Relaxed surfaces of Al5Ga3Sb8 (P-4)

Miller indices refer to the conventional cell with roughly a = 6.1 Å, c = 12.3 Å. A slab's termination, or an adsorbate's site, needn't be the most stable one. Unless it was free, the lattice is the bulk crystal's, which may come from another functional.

A (110) slab (15 Al, 9 Ga and 24 Sb atoms), relaxed in r2SCAN+rVV10 with the first 16 atoms held:
48
Lattice="8.6938 0 0 0 12.2427 0 0 0 25.1658" pbc="T T F"
Sb 0.011 1.537 11.493
Sb 4.336 1.537 11.497
Ga 2.173 3.068 11.495
Al 6.52 3.065 11.495
Sb 4.357 7.648 11.487
Sb 8.684 7.648 11.503
Al 2.173 9.177 11.495
Ga 6.52 9.175 11.495
Al 0 0 13.668
Al 4.347 0 13.668
Sb 2.165 4.594 13.659
Sb 6.528 4.594 13.678
Ga 0 6.121 13.668
Al 4.347 6.121 13.668
Sb 2.176 10.705 13.679
Sb 6.518 10.705 13.658
Sb 4.361 1.352 6.89
Sb 8.682 1.359 6.898
Sb 4.337 7.449 6.911
Sb 0.014 7.477 6.897
Al 2.179 2.615 7.684
Ga 6.518 2.629 7.671
Ga 2.18 8.742 7.669
Al 6.52 8.733 7.684
Al 0.002 0.063 9.245
Al 4.343 0.066 9.246
Al 8.691 6.187 9.247
Sb 6.515 4.643 9.342
Ga 4.349 6.178 9.261
Sb 2.173 10.758 9.341
Sb 2.178 4.645 9.357
Sb 6.519 10.762 9.359
Sb 4.351 1.586 15.819
Sb 8.688 1.58 15.828
Sb 0.002 7.699 15.81
Sb 4.341 7.703 15.817
Al 2.168 3.131 15.916
Ga 6.523 3.122 15.903
Ga 2.17 9.232 15.908
Al 6.52 9.248 15.92
Al 0.005 5.676 17.488
Ga 4.351 5.693 17.494
Al 0.002 11.794 17.502
Al 4.35 11.798 17.494
Sb 6.51 4.397 18.249
Sb 2.191 4.417 18.27
Sb 2.177 10.506 18.257
Sb 6.521 10.524 18.279

A (102) slab (15 Al, 9 Ga and 24 Sb atoms), relaxed in r2SCAN+rVV10 with the first 16 atoms held:
48
Lattice="6.1475 0 0 0 17.3507 0 0 0 25.1446" pbc="T T F"
Al 3.074 2.104 11.487
Sb 1.543 4.284 11.485
Ga 3.074 6.447 11.492
Sb 1.549 8.612 11.49
Ga 3.074 10.78 11.487
Sb 1.536 12.937 11.493
Al 3.074 15.114 11.483
Sb 1.528 17.285 11.478
Sb 4.612 10.777 13.644
Sb 4.605 2.094 13.667
Al 0 4.267 13.659
Sb 4.598 6.436 13.657
Al 0 8.602 13.656
Ga 0 12.934 13.65
Sb 4.62 15.099 13.655
Al 0 17.277 13.656
Sb 1.354 4.273 6.887
Sb 1.354 8.625 6.895
Sb 1.377 12.943 6.906
Sb 1.335 17.268 6.903
Al 2.625 2.096 7.668
Al 2.621 6.446 7.681
Ga 2.636 10.776 7.685
Ga 2.637 15.119 7.672
Al 0.068 4.271 9.237
Al 0.064 8.607 9.248
Al 0.059 12.945 9.247
Ga 0.054 17.281 9.248
Sb 4.663 2.097 9.335
Sb 4.656 6.437 9.349
Sb 4.654 10.777 9.35
Sb 4.659 15.12 9.334
Sb 1.585 4.268 15.815
Sb 1.586 8.596 15.803
Sb 1.58 12.943 15.796
Sb 1.59 17.29 15.805
Ga 3.132 2.106 15.898
Ga 3.126 6.432 15.888
Al 3.136 10.774 15.894
Al 3.142 15.111 15.903
Al 5.701 4.266 17.488
Ga 5.715 8.598 17.472
Al 5.696 12.939 17.464
Al 5.703 17.283 17.479
Sb 4.403 2.097 18.249
Sb 4.411 6.45 18.233
Sb 4.434 10.757 18.243
Sb 4.426 15.109 18.256

A (101) slab (10 Al, 6 Ga and 16 Sb atoms), relaxed in r2SCAN+rVV10 with the first 10 atoms held:
32
Lattice="6.1475 0 0 0 13.6994 0 0 0 25.2669" pbc="T T F"
Sb 1.536 3.381 11.267
Sb 4.605 10.242 11.269
Ga 3.074 1.333 11.944
Al 0 8.182 11.944
Sb 4.62 6.116 12.633
Sb 1.549 12.977 12.634
Ga 0 4.061 13.315
Ga 3.074 10.924 13.321
Sb 4.612 2.013 13.992
Sb 1.543 8.871 14
Sb 2.096 2.632 7.308
Sb 1.48 11.638 8.197
Sb 4.215 4.521 8.331
Ga 2.738 0.291 8.398
Ga 4.714 7.398 8.565
Al 0.057 2.831 9.128
Al 2.838 9.603 9.366
Sb 1.297 7.425 9.721
Sb 4.803 0.663 9.94
Al 0.139 12.207 10.477
Al 3.006 5.454 10.569
Al 6.079 13.641 14.692
Al 3.218 6.899 14.794
Sb 1.735 4.739 15.331
Sb 4.366 11.674 15.527
Al 5.94 9.525 15.917
Al 3.146 2.571 16.137
Ga 1.65 11.709 16.703
Sb 1.151 0.879 16.921
Al 5.805 5.108 16.869
Sb 4.561 7.486 17.065
Sb 5.169 2.738 17.97

A (100) slab (10 Al, 6 Ga and 16 Sb atoms), relaxed in r2SCAN+rVV10 with the first 12 atoms held:
32
Lattice="6.1475 0 0 0 12.2427 0 0 0 26.5749" pbc="T T F"
Sb 1.543 1.537 11.742
Sb 4.598 4.594 11.749
Sb 1.536 7.648 11.763
Sb 4.62 10.705 11.756
Al 3.074 0 13.287
Al 0 3.065 13.287
Ga 3.074 6.121 13.287
Ga 0 9.175 13.287
Sb 4.605 1.537 14.833
Sb 1.549 4.594 14.826
Sb 4.612 7.648 14.812
Sb 1.528 10.705 14.818
Sb 4.361 1.303 8.532
Sb 1.782 4.821 8.533
Sb 4.383 7.408 8.54
Ga 0.006 9.176 8.49
Sb 1.771 10.948 8.542
Al 6.144 3.063 8.789
Al 6.132 0.006 10.173
Ga 3.075 3.068 10.181
Al 0.015 6.114 10.18
Al 3.077 9.174 10.187
Al 6.143 0.001 16.407
Ga 3.051 3.063 16.392
Al 0.002 6.12 16.393
Al 3.095 9.18 16.392
Al 3.054 12.216 17.691
Sb 1.309 1.757 18.046
Sb 4.837 4.339 18.021
Sb 1.309 7.891 18.031
Ga 3.088 6.131 18.103
Sb 4.844 10.481 18.054

A (110) slab (30 Al, 18 Ga and 48 Sb atoms), relaxed in r2SCAN+rVV10:
96
Lattice="8.6938 0 0 0 24.4853 0 0 0 27.3367" pbc="T T F"
Sb 4.356 1.396 6.884
Sb 8.684 1.411 6.898
Sb 0.003 7.495 6.884
Sb 4.349 7.46 6.905
Ga 2.184 8.694 7.633
Al 2.18 2.602 7.706
Ga 6.512 2.618 7.662
Al 6.517 8.71 7.688
Sb 6.504 16.822 9.016
Sb 2.171 22.861 8.98
Sb 6.52 22.894 9.022
Sb 2.187 16.801 9.056
Al 0.015 24.411 9.182
Al 4.329 24.412 9.183
Ga 4.348 6.158 9.278
Al 8.69 6.174 9.253
Sb 2.178 10.773 9.28
Sb 2.175 4.654 9.395
Sb 6.516 4.654 9.353
Sb 6.518 10.774 9.351
Ga 4.35 18.108 9.846
Al 8.687 18.087 9.845
Al 0.008 12.107 9.872
Al 4.34 12.117 9.881
Al 2.171 21.636 11.285
Ga 6.522 21.644 11.295
Sb 0.009 1.577 11.369
Sb 4.337 1.583 11.373
Sb 4.348 7.72 11.446
Ga 2.17 15.581 11.407
Al 6.526 15.569 11.365
Al 6.523 3.102 11.537
Sb -0.001 7.714 11.456
Sb 4.355 20.099 11.534
Sb 8.684 20.093 11.536
Ga 2.171 3.1 11.571
Al 2.173 9.254 11.603
Sb 0.009 14.013 11.61
Sb 4.34 14.023 11.622
Ga 6.522 9.215 11.663
Al 4.35 0.117 13.571
Al 8.688 0.116 13.572
Sb 2.173 23.066 13.592
Sb 6.518 23.059 13.602
Sb 2.162 4.706 13.686
Sb 6.529 4.717 13.666
Al 4.34 6.249 13.68
Ga 0.003 6.252 13.685
Sb 2.176 10.816 13.735
Sb 6.52 10.823 13.745
Sb 6.531 16.949 13.651
Sb 2.165 16.959 13.671
Al 4.353 18.491 13.657
Ga 8.69 18.494 13.652
Al 0.006 12.358 13.765
Al 4.344 12.36 13.766
Sb 4.354 1.78 15.714
Sb 8.685 1.77 15.727
Ga 2.172 21.458 15.673
Al 6.521 21.497 15.733
Sb 0.01 7.851 15.801
Sb 4.338 7.856 15.802
Al 2.171 15.345 15.8
Ga 6.523 15.343 15.765
Ga 6.524 3.338 15.93
Sb 0.001 19.957 15.881
Sb 4.346 19.963 15.891
Al 2.168 3.326 15.972
Ga 2.171 9.401 16.042
Sb 4.357 13.825 15.963
Sb 8.684 13.82 15.967
Al 6.523 9.394 16.052
Al 0.007 5.845 17.492
Ga 4.344 5.866 17.491
Al 8.685 24.349 17.465
Al 4.354 24.36 17.456
Sb 6.518 16.896 17.942
Sb 2.177 16.896 17.984
Sb 2.176 23.016 17.986
Al 0.003 18.417 18.084
Ga 4.346 18.4 18.059
Sb 6.516 23.016 18.056
Al 4.364 12.17 18.154
Al 8.679 12.168 18.155
Sb 2.19 4.579 18.32
Sb 6.507 4.558 18.281
Sb 2.174 10.651 18.315
Sb 6.523 10.619 18.357
Al 6.514 14.844 19.631
Al 2.177 20.953 19.649
Ga 2.182 14.861 19.675
Ga 6.51 20.937 19.704
Sb 0.01 13.654 20.438
Sb 4.344 19.702 20.432
Sb 4.338 13.639 20.453
Sb 8.691 19.738 20.453
